Relaxed structures from a DFT study of an O vacancy holding one H in amorphous In-Zn oxide (In:Zn = 1:2)

They can include metastable forms and reference structures, such as a clean host or a free molecule. Learned potentials proposed many of the starting structures, and made any amorphous part.

A periodic cell (HIn24O83Zn48, charge +1), relaxed in HSE06:
156
Lattice="12.4829 0 0 0 12.4829 0 0 0 12.4829" pbc="T T T"
Zn 2.476 0.091 0.01
In 4.889 7.933 0.323
O 12.237 11.805 0.334
O 11.434 2.695 0.479
O 2.491 4.469 0.48
In 8.458 8.954 0.642
O 8.039 3.738 0.679
O 9.129 6.732 0.777
Zn 5.533 11.437 0.831
Zn 11.236 0.804 0.899
O 2.096 1.806 0.947
O 11.57 8.403 0.853
O 7.446 11.119 0.866
O 9.311 0.89 0.997
O 2.826 7.8 0.954
O 12.123 5.392 1.122
O 5.722 6.053 1.145
O 2.29 10.897 1.09
O 5.007 2.764 1.162
In 0.706 3.526 1.164
Zn 9.683 3.002 1.314
Zn 4.251 4.613 1.38
O 5.086 9.667 1.711
Zn 6.731 3.136 2.05
Zn 3.673 1.742 2.209
In 0.595 11.491 2.252
O 4.655 0.017 2.456
Zn 12.437 8.116 2.497
In 8.216 12.232 2.46
Zn 0.508 5.857 2.746
O 8.425 8.908 2.701
O 12.218 0.859 2.758
In 9.441 6.181 2.764
Zn 2.518 7.376 2.828
In 3.542 10.708 2.823
O 9.744 4.063 2.971
O 3.551 5.67 3.079
Zn 6.539 9.422 3.058
O 7.442 1.583 3.179
Zn 5.581 6.118 3.167
O 0.621 3.947 3.31
O 12.29 9.871 3.348
O 6.104 4.294 3.497
O 9.789 11.471 3.481
O 10.885 7.442 3.623
Zn 1.075 1.834 3.739
In 10.149 9.483 3.832
O 1.993 11.779 3.779
Zn 5.813 0.589 3.946
O 2.927 2.481 3.876
O 2.945 8.988 3.937
O 6.775 11.259 3.894
O 5.72 7.867 3.996
Zn 8.786 2.671 4.14
Zn 10.971 0.273 4.186
Zn 11.315 3.842 4.182
In 2.625 4.514 4.517
O 8.461 6.299 4.518
Zn 1.177 9.403 4.725
O 10.575 2.109 4.799
H 0.761 6.988 4.941
Zn 7.062 7.325 5.288
Zn 4.33 8.469 5.301
O 5.309 1.559 5.531
In 5.949 3.714 5.452
O 10.89 5.073 5.62
O 0.536 7.654 5.608
Zn 1.309 12.127 5.599
O 1.035 1.672 5.703
Zn 10.992 7.185 5.67
Zn 7.146 10.794 5.688
O 7.943 3.138 5.829
O 10.417 9.291 5.903
O 11.726 12.134 5.883
In 3.149 1.882 6.041
O 3.957 3.894 6.105
O 1.434 5.058 6.089
In 8.813 5.148 6.251
O 6.637 5.629 6.343
O 7.259 8.996 6.288
O 3.764 7.001 6.409
O 1.149 10.297 6.424
O 4.692 9.938 6.613
O 3.19 12.344 6.575
In 11.532 1.591 6.654
Zn 7.922 1.452 6.883
Zn 11.664 10.475 6.886
Zn 5.139 12.48 6.893
Zn 12.214 4.808 7.008
O 7.093 12.162 7.011
Zn 8.98 8.716 7.124
In 1.844 6.821 7.184
O 9.716 6.936 7.205
Zn 5.228 6.292 7.457
In 2.897 10.355 7.502
O 9.737 1.328 7.651
O 11.925 3.188 7.968
Zn 3.338 4.224 7.983
Zn 6.093 9.441 7.958
O 2.654 2.382 8.172
O 8.877 4.68 8.305
O 12.426 6.426 8.344
O 2.131 8.508 8.553
O 5.064 0.796 8.713
O 7.384 2.067 8.739
Zn 9.238 2.905 8.734
O 5.268 4.569 8.684
O 2.604 5.728 8.921
O 5.518 7.695 8.855
O 8.294 9.079 8.896
O 11.687 10.181 8.852
O 12.15 0.525 9.045
Zn 5.562 2.639 9.067
In 0.836 2.25 9.181
Zn 7.184 4.996 9.232
In 9.969 6.346 9.213
O 2.751 11.288 9.33
Zn 3.313 0.787 9.37
In 6.985 12.477 9.367
Zn 10.264 0.68 9.463
O 5.99 10.651 9.498
In 0.234 8.343 9.599
In 3.616 7.537 9.748
Zn 0.745 5.385 9.886
In 9.818 9.919 9.929
In 0.757 11.554 10.015
O 8.971 11.892 10.049
Zn 7.084 8.073 10.083
O 8.095 6.407 10.294
O 10.758 7.993 10.35
O 9.756 2.353 10.543
Zn 4.391 10.825 10.52
O 1.852 0.878 10.72
O 4.21 2.761 10.742
O 0.801 3.599 10.746
Zn 4.782 4.646 10.742
O 10.98 5.281 10.706
O 6.702 4.214 10.987
O 0.896 6.923 11.128
O 0.708 9.817 11.133
Zn 11.209 3.459 11.168
O 3.847 9.082 11.227
O 6.989 0.962 11.382
Zn 7.942 2.67 11.413
O 4.117 6.314 11.362
Zn 2.504 2.839 11.656
Zn 5.245 1.612 11.996
O 9.677 10.18 12.009
O 4.384 12.237 11.962
Zn 8.518 12.187 12.009
O 6.861 8.138 12.055
In 11.343 6.725 12.169
In 7.487 5.724 12.307
Zn 2.279 6.267 12.308
Zn 2.202 9.348 12.334
Zn 11.604 10.046 12.418
